Relaxed structures from a DFT study of ZrCl4 adsorbed on bare Si0.5Ge0.5(100), with buckled dimers (p(2×2))

They can include metastable forms and reference structures, such as a clean host or a free molecule. Learned potentials proposed many of the starting structures, and made any amorphous part.

A slab (Cl4Ge28H16Si28Zr), relaxed in r2SCAN+rVV10 with the first 32 atoms held:
77
Lattice="11.0667 0 0 0 11.0667 0 0 0 31" pbc="T T F"
H 3.598 0.842 5.015
H 9.121 0.841 5.006
H 4.704 1.916 5.021
H 10.257 1.954 5.036
H 0.807 3.582 5.037
H 6.372 3.599 5.017
H 1.93 4.685 5.029
H 7.483 4.721 5.046
H 9.133 6.326 5.044
H 3.584 6.371 5
H 4.724 7.489 5.036
H 10.237 7.505 5.044
H 0.831 9.102 5.049
H 6.342 9.119 5.042
H 1.928 10.234 5.017
H 7.467 10.225 5.018
Ge 2.767 0 5.959
Ge 8.3 0 5.959
Si 0 2.767 5.959
Ge 5.533 2.767 5.959
Ge 2.767 5.533 5.959
Si 8.3 5.533 5.959
Si 0 8.3 5.959
Si 5.533 8.3 5.959
Si 1.383 1.383 7.343
Ge 6.917 1.383 7.343
Si 4.15 4.15 7.343
Ge 9.683 4.15 7.343
Si 1.383 6.917 7.343
Si 6.917 6.917 7.343
Ge 4.15 9.683 7.343
Ge 9.683 9.683 7.343
Si 5.535 -0.001 8.721
Si 2.709 2.826 8.678
Si 0.046 5.519 8.703
Ge 5.545 5.518 8.722
Ge 2.768 8.26 8.738
Si 8.247 8.316 8.687
Ge 0.008 0.037 8.758
Ge 8.348 2.72 8.783
Ge 4.101 1.415 9.998
Ge 9.66 6.919 9.977
Si 1.427 9.701 10.042
Si 6.961 4.146 10.055
Si 9.733 1.385 10.23
Si 1.349 4.137 10.15
Ge 4.168 6.891 10.22
Ge 6.886 9.676 10.168
Si 8.317 5.517 11.347
Ge 5.558 2.783 11.415
Ge 0.034 8.313 11.36
Si 2.776 11.056 11.377
Ge 8.327 0.001 11.627
Si 0.031 2.754 11.594
Ge 2.722 5.493 11.635
Si 5.513 8.308 11.626
Si 6.957 6.817 12.79
Si 1.494 1.336 12.862
Ge 9.575 4.156 12.89
Si 9.713 9.579 12.902
Si 4.027 9.695 12.879
Ge 6.953 1.493 13.036
Ge 1.389 7.071 12.979
Ge 4.061 3.981 13.052
Si 0.709 10.355 13.644
Si 4.835 0.657 13.666
Si 6.192 4.774 13.677
Si 10.507 6.09 13.952
Ge 8.748 7.743 14.106
Ge 3.123 2.187 14.541
Ge 2.387 8.801 14.522
Ge 7.902 3.25 14.57
Cl 10.698 5.817 16.111
Zr 8.815 7.849 16.833
Cl 7.183 9.523 16.823
Cl 10.691 8.979 17.656
Cl 7.746 6.104 17.962

A slab (Cl4Ge28H16Si28Zr), relaxed in r2SCAN+rVV10 with the first 32 atoms held:
77
Lattice="11.0667 0 0 0 11.0667 0 0 0 31" pbc="T T F"
H 3.598 0.842 5.015
H 9.121 0.841 5.006
H 4.704 1.916 5.021
H 10.257 1.954 5.036
H 0.807 3.582 5.037
H 6.372 3.599 5.017
H 1.93 4.685 5.029
H 7.483 4.721 5.046
H 9.133 6.326 5.044
H 3.584 6.371 5
H 4.724 7.489 5.036
H 10.237 7.505 5.044
H 0.831 9.102 5.049
H 6.342 9.119 5.042
H 1.928 10.234 5.017
H 7.467 10.225 5.018
Ge 2.767 0 5.959
Ge 8.3 0 5.959
Si 0 2.767 5.959
Ge 5.533 2.767 5.959
Ge 2.767 5.533 5.959
Si 8.3 5.533 5.959
Si 0 8.3 5.959
Si 5.533 8.3 5.959
Si 1.383 1.383 7.343
Ge 6.917 1.383 7.343
Si 4.15 4.15 7.343
Ge 9.683 4.15 7.343
Si 1.383 6.917 7.343
Si 6.917 6.917 7.343
Ge 4.15 9.683 7.343
Ge 9.683 9.683 7.343
Si 2.711 2.821 8.671
Si 0.053 5.519 8.705
Ge 5.535 5.53 8.727
Ge 2.768 8.259 8.747
Si 8.247 8.306 8.676
Si 5.538 11.06 8.714
Ge 0.015 0.035 8.766
Ge 8.34 2.734 8.789
Ge 4.101 1.408 9.984
Ge 9.67 6.925 9.97
Si 1.373 4.143 10.147
Si 6.959 4.175 10.062
Si 1.43 9.696 10.064
Ge 6.875 9.651 10.146
Si 9.736 1.397 10.226
Ge 4.156 6.891 10.249
Si 2.783 0.002 11.391
Ge 5.496 2.836 11.366
Si 8.281 5.591 11.353
Ge 0.011 8.324 11.382
Si 0.07 2.753 11.581
Si 5.528 8.293 11.646
Ge 8.372 10.997 11.567
Ge 2.72 5.476 11.683
Ge 6.806 1.324 12.814
Ge 9.624 4.216 12.819
Si 1.514 1.355 12.882
Si 7.063 6.928 12.852
Si 9.667 9.525 12.949
Si 3.984 9.632 12.897
Ge 1.323 7.039 12.999
Ge 4.138 3.997 13.076
Si 0.652 10.38 13.617
Si 4.716 0.61 13.675
Si 6.168 5.023 13.934
Ge 7.727 3.182 14.028
Si 10.337 6.238 13.975
Ge 8.606 7.937 14.487
Ge 2.304 8.796 14.507
Ge 3.118 2.229 14.571
Cl 10.422 2.094 16.008
Cl 6.568 5.401 16.11
Zr 8.988 3.928 16.244
Cl 10.816 5.656 16.189
Cl 8.22 3.5 18.4
